Relaxed structures from a DFT study of these cases:
- (cyclopentadienyl)tris(dimethylamido)hafnium adsorbed on amorphous SiO2 with 4.1 F per nm²
- the reaction F* + HfCp(NMe2)3 → NMe2* + Hf(C5H5)F(NMe2)2 (HfCp(NMe2)3 = (cyclopentadienyl)tris(dimethylamido)hafnium) on amorphous SiO2 with 4.1 F per nm²
- the reaction HfCp(NMe2)3 → Hf(C5H5)(NMe2)2* + NMe2* (opening one of the surface's Si-O bonds; HfCp(NMe2)3 = (cyclopentadienyl)tris(dimethylamido)hafnium) on amorphous SiO2 with 4.1 F per nm²

They can include metastable forms and reference structures, such as a clean host or a free molecule. Learned potentials proposed many of the starting structures, and made any amorphous part.

A slab (C2F5H12NO54Si29), relaxed in r2SCAN+rVV10 with the first 34 atoms held:
103
Lattice="12.0481 0 0 -0.1842 12.0409 0 0 0 32.5" pbc="T T F"
H 6.495 8.504 6
H 1.397 2.37 6.221
H 5.891 4.253 6.189
H 11.44 11.547 6.236
O 0.269 11.59 6.618
O 0.771 2.226 6.933
O 8.161 3.645 7.092
H 10.634 4.226 7.212
Si 6.606 3.958 7.436
Si 6.571 8.685 7.449
Si 0.771 0.764 7.654
O 7.192 10.182 7.744
H 2.94 4.14 7.884
Si 9.444 3.98 8.027
O 5.941 2.668 8.148
O 7.549 7.546 8.092
O 5.076 8.57 8.086
O 2.237 0.405 8.21
O 6.488 5.182 8.481
O 9.145 0.083 8.704
O 11.695 0.874 8.784
O 9.067 5.368 8.81
O 3.884 10.753 8.875
O 9.703 2.679 8.951
Si 7.654 6.183 8.968
Si 7.948 10.878 9
Si 3.326 0.06 9.346
Si 10.2 1.178 9.301
Si 4.285 9.267 9.312
O 8.806 9.659 9.647
O 2.968 8.441 9.835
O 6.863 11.426 10.101
O 5.329 9.28 10.562
O 2.308 11.819 10.685
Si 3.009 4.295 9.33
O 3.009 5.891 9.468
O 4.471 1.163 9.66
Si 5.359 2.516 9.661
O 4.378 3.745 9.988
O 1.799 3.593 10.15
O 7.308 6.458 10.519
Si 2.849 7.023 10.576
O 6.537 2.631 10.78
O 10.339 1.091 10.901
Si 9.184 9.484 11.223
O 1.405 6.794 11.286
O 10.664 10.019 11.499
O 11.733 3.264 11.557
O 4.128 7.037 11.587
Si 1.299 3.308 11.669
O 9.007 7.967 11.738
Si 7.102 11.498 11.709
O 9.049 3.181 11.758
Si 10.454 2.349 11.928
Si 4.972 8.399 11.921
Si 7.611 2.452 11.977
Si 7.665 7.085 11.955
Si 1.999 0.29 12.132
O 7.943 0.876 12.057
O 8.149 10.354 12.099
O 1.97 1.923 12.215
O 0.313 11.822 12.338
O 6.407 7.952 12.522
O 1.704 4.573 12.637
Si 1.178 6.113 12.745
O 5.848 11.351 12.731
Si 11.411 10.617 12.801
O 4 9.261 12.879
O 7.988 5.928 13.029
O 11.707 6.107 13.347
O 0.253 9.366 13.326
O 2.733 11.61 13.262
O 10.711 1.815 13.41
O 7.089 2.828 13.469
O 1.925 7.177 13.735
O 10.379 11.25 13.887
Si 3.359 10.282 13.961
Si 1.141 8.481 14.35
Si 5.9 11.39 14.373
Si 10.305 0.702 14.529
Si 8.534 5.684 14.512
F 9.181 4.247 14.594
O 8.75 1.085 14.84
Si 7.383 1.93 14.804
O 6.192 0.848 14.925
Si 11.295 6.505 14.882
O 9.699 6.722 14.93
O 2.279 9.49 14.887
F 7.116 10.522 14.864
O 4.541 10.758 14.942
O 0.058 7.824 15.378
F 7.363 5.783 15.54
H 0.095 11.111 15.704
F 11.682 5.314 15.835
N 11.195 0.82 15.947
F 7.293 2.883 16.046
H 1.236 0.5 16.138
C 0.095 12.025 16.295
H 10.22 2.607 16.488
H 11.97 2.63 16.728
C 11.074 2.001 16.79
H 0.041 11.734 17.35
H 10.929 1.709 17.835

A slab (F6H6O54Si29), relaxed in r2SCAN+rVV10 with the first 34 atoms held:
95
Lattice="12.0481 0 0 -0.1842 12.0409 0 0 0 32.5" pbc="T T F"
H 6.495 8.504 6
H 1.397 2.37 6.221
H 5.891 4.253 6.189
H 11.44 11.547 6.236
O 0.269 11.59 6.618
O 0.771 2.226 6.933
O 8.161 3.645 7.092
H 10.634 4.226 7.212
Si 6.606 3.958 7.436
Si 6.571 8.685 7.449
Si 0.771 0.764 7.654
O 7.192 10.182 7.744
H 2.94 4.14 7.884
Si 9.444 3.98 8.027
O 5.941 2.668 8.148
O 7.549 7.546 8.092
O 5.076 8.57 8.086
O 2.237 0.405 8.21
O 6.488 5.182 8.481
O 9.145 0.083 8.704
O 11.695 0.874 8.784
O 9.067 5.368 8.81
O 3.884 10.753 8.875
O 9.703 2.679 8.951
Si 7.654 6.183 8.968
Si 7.948 10.878 9
Si 3.326 0.06 9.346
Si 10.2 1.178 9.301
Si 4.285 9.267 9.312
O 8.806 9.659 9.647
O 2.968 8.441 9.835
O 6.863 11.426 10.101
O 5.329 9.28 10.562
O 2.308 11.819 10.685
Si 3.012 4.297 9.329
O 3.009 5.892 9.467
O 4.47 1.164 9.659
Si 5.359 2.515 9.661
O 4.382 3.748 9.988
O 1.804 3.59 10.147
O 7.31 6.456 10.519
Si 2.848 7.023 10.576
O 6.537 2.622 10.782
O 10.348 1.1 10.902
Si 9.182 9.48 11.222
O 1.404 6.794 11.284
O 10.661 10.023 11.499
O 11.737 3.282 11.553
O 4.128 7.035 11.585
Si 1.307 3.314 11.668
O 9.008 7.964 11.737
Si 7.102 11.496 11.709
O 9.046 3.184 11.757
Si 10.459 2.37 11.912
Si 4.972 8.397 11.921
Si 7.612 2.445 11.978
Si 7.666 7.081 11.957
Si 2 0.288 12.134
O 7.958 0.87 12.055
O 8.145 10.349 12.099
O 1.962 1.921 12.212
O 0.314 11.817 12.348
O 6.407 7.95 12.521
O 1.715 4.577 12.632
Si 1.179 6.115 12.746
O 5.848 11.359 12.73
Si 11.409 10.611 12.803
O 3.999 9.259 12.877
O 7.991 5.925 13.029
O 11.709 6.101 13.346
O 0.23 9.358 13.34
O 2.74 11.609 13.257
O 10.722 1.835 13.402
O 7.094 2.812 13.472
O 1.923 7.184 13.73
O 10.359 11.26 13.873
Si 3.355 10.278 13.961
Si 1.132 8.479 14.361
Si 5.895 11.384 14.374
Si 10.264 0.714 14.46
Si 8.536 5.67 14.513
F 9.177 4.229 14.578
O 8.739 1.061 14.848
Si 7.372 1.924 14.815
O 6.186 0.84 14.933
Si 11.3 6.486 14.888
O 9.704 6.702 14.934
O 2.269 9.495 14.883
F 7.118 10.52 14.853
O 4.541 10.747 14.94
O 0.058 7.808 15.385
F 7.362 5.765 15.536
F 11.14 0.86 15.753
F 11.694 5.29 15.826
F 7.293 2.877 16.052

A slab (C11F6H29HfN3O54Si29), relaxed in r2SCAN+rVV10 with the first 34 atoms held:
133
Lattice="12.0481 0 0 -0.1842 12.0409 0 0 0 32.5" pbc="T T F"
H 6.495 8.504 6
H 1.397 2.37 6.221
H 5.891 4.253 6.189
H 11.44 11.547 6.236
O 0.269 11.591 6.618
O 0.771 2.226 6.933
O 8.161 3.645 7.092
H 10.633 4.226 7.212
Si 6.606 3.958 7.436
Si 6.571 8.685 7.449
Si 0.771 0.764 7.654
O 7.192 10.182 7.744
H 2.94 4.14 7.884
Si 9.444 3.98 8.027
O 5.941 2.668 8.148
O 7.549 7.546 8.092
O 5.076 8.57 8.086
O 2.237 0.405 8.21
O 6.488 5.182 8.481
O 9.145 0.083 8.704
O 11.695 0.874 8.784
O 9.067 5.368 8.81
O 3.884 10.753 8.875
O 9.703 2.679 8.951
Si 7.654 6.183 8.968
Si 7.948 10.878 9.001
Si 3.326 0.06 9.347
Si 10.2 1.178 9.301
Si 4.285 9.267 9.312
O 8.806 9.659 9.647
O 2.968 8.441 9.835
O 6.863 11.426 10.101
O 5.329 9.28 10.562
O 2.308 11.819 10.685
Si 3.01 4.296 9.328
O 3.003 5.891 9.47
O 4.47 1.164 9.659
Si 5.357 2.516 9.661
O 4.379 3.748 9.988
O 1.798 3.584 10.135
O 7.309 6.456 10.52
Si 2.845 7.025 10.577
O 6.534 2.623 10.782
O 10.342 1.097 10.903
Si 9.181 9.483 11.224
O 1.398 6.808 11.281
O 11.732 3.28 11.543
O 10.658 10.026 11.509
O 4.126 7.035 11.586
O 9.043 3.186 11.749
Si 1.301 3.313 11.656
O 9.006 7.966 11.738
Si 7.098 11.497 11.71
Si 10.454 2.371 11.908
Si 4.97 8.396 11.921
Si 7.609 2.449 11.978
Si 7.665 7.081 11.957
Si 1.997 0.288 12.132
O 7.949 0.873 12.061
O 8.143 10.351 12.1
O 1.958 1.921 12.198
O 0.311 11.818 12.353
O 6.405 7.948 12.522
O 1.704 4.584 12.61
Si 1.173 6.121 12.738
O 5.843 11.353 12.727
Si 11.403 10.617 12.814
O 3.998 9.257 12.879
O 7.994 5.925 13.029
O 11.704 6.104 13.343
O 2.737 11.605 13.254
O 10.715 1.844 13.402
O 0.218 9.363 13.36
O 7.1 2.829 13.471
O 1.918 7.186 13.727
O 10.355 11.273 13.884
Si 3.353 10.277 13.962
H 4.432 3.318 14.387
Si 1.13 8.478 14.366
Si 5.89 11.39 14.371
Si 10.256 0.729 14.464
Si 8.539 5.668 14.512
F 9.183 4.229 14.581
H 3.45 4.763 14.638
Si 7.361 1.937 14.816
O 6.177 0.851 14.913
O 8.733 1.076 14.856
H 2.686 1.778 14.867
Si 11.3 6.482 14.886
O 9.704 6.701 14.939
O 2.27 9.492 14.886
F 7.115 10.533 14.859
O 4.538 10.751 14.94
H 1.506 3.091 15.06
C 4.061 4.011 15.162
O 0.065 7.796 15.395
F 7.361 5.762 15.534
C 2.265 2.491 15.593
H 4.918 4.517 15.607
F 11.137 0.886 15.756
F 11.695 5.276 15.816
F 7.277 2.885 16.056
N 3.31 3.302 16.175
H 1.743 1.906 16.355
H 4.181 0.812 16.809
H 5.696 6.546 17.404
H 0.356 3.468 17.565
C 4.412 0.539 17.838
H 3.975 6.461 17.794
H 5.441 0.147 17.859
H 1.407 5.907 17.884
H 7.183 4.736 18.086
H 3.566 11.751 18.136
Hf 3.5 3.502 18.198
C 4.973 6.192 18.153
C 0.97 3.784 18.394
N 5.089 4.763 18.356
C 1.523 5.078 18.567
N 4.268 1.685 18.712
C 6.422 4.415 18.81
H 6.513 3.335 18.934
H 5.16 6.758 19.079
C 1.354 2.994 19.5
H 1.098 1.958 19.662
H 6.661 4.899 19.77
C 2.249 5.084 19.778
C 4.584 1.332 20.081
H 5.604 0.929 20.159
H 2.797 5.919 20.187
C 2.149 3.796 20.353
H 3.9 0.566 20.481
H 4.533 2.205 20.735
H 2.59 3.484 21.288
